Relaxed crystal structures

ZnGe2As2 (I41/amd), relaxed in r2SCAN:
{"group": "I4_1/amd", "origin": 1, "cell": {"a": 4.006, "c": 28.294}, "sites": [["Zn", "4a", 0, 0, 0], ["As", "8e", 0, 0, 0.2013], ["Ge", "8e", 0, 0, 0.3998]]}

ZnGeAs2 (P-4m2), relaxed in r2SCAN:
{"group": "P-4m2", "cell": {"a": 3.98, "c": 5.685}, "sites": [["Zn", "1a", 0, 0, 0], ["Ge", "1c", 0.5, 0.5, 0.5], ["As", "2g", 0, 0.5, 0.2435]]}

Zn2GaGe2As5 (C2), relaxed in r2SCAN:
{"group": "C2", "cell": {"a": 12.633, "b": 5.663, "c": 8.932, "beta": 134.99}, "sites": [["Ga", "2a", 0, 0, 0], ["Zn", "4c", 0.198, -0.0209, 0.7986], ["Ge", "4c", 0.4009, -0.0221, 0.6019], ["As", "2b", 0, 0.7258, 0.5], ["As", "4c", 0.1023, 0.2362, 0.8995], ["As", "4c", 0.3013, 0.2328, 0.7029]]}

Zn2AlGe2As5 (C2), relaxed in r2SCAN:
{"group": "C2", "cell": {"a": 12.632, "b": 5.666, "c": 8.938, "beta": 134.97}, "sites": [["Al", "2a", 0, 0, 0], ["Zn", "4c", 0.1981, -0.0196, 0.799], ["Ge", "4c", 0.4012, -0.0212, 0.6018], ["As", "2b", 0, 0.7276, 0.5], ["As", "4c", 0.1019, 0.2374, 0.8992], ["As", "4c", 0.3011, 0.2335, 0.7022]]}

Zn2GaSi2As5 (C2), relaxed in r2SCAN:
{"group": "C2", "cell": {"a": 12.434, "b": 5.597, "c": 8.828, "beta": 134.98}, "sites": [["Ga", "2a", 0, 0, 0], ["Zn", "4c", 0.1963, -0.0198, 0.795], ["Si", "4c", 0.3998, -0.0241, 0.6001], ["As", "2b", 0, 0.7114, 0.5], ["As", "4c", 0.0986, 0.2436, 0.8934], ["As", "4c", 0.3004, 0.2321, 0.6946]]}

Cd2GaSi2As5 (C2), relaxed in r2SCAN:
{"group": "C2", "cell": {"a": 12.84, "b": 5.8, "c": 9.038, "beta": 135.07}, "sites": [["Ga", "2a", 0, 0, 0], ["Cd", "4c", 0.1929, -0.0187, 0.7863], ["Si", "4c", 0.3955, -0.0299, 0.5979], ["As", "2b", 0, 0.673, 0.5], ["As", "4c", 0.085, 0.2441, 0.8848], ["As", "4c", 0.3074, 0.2427, 0.6911]]}
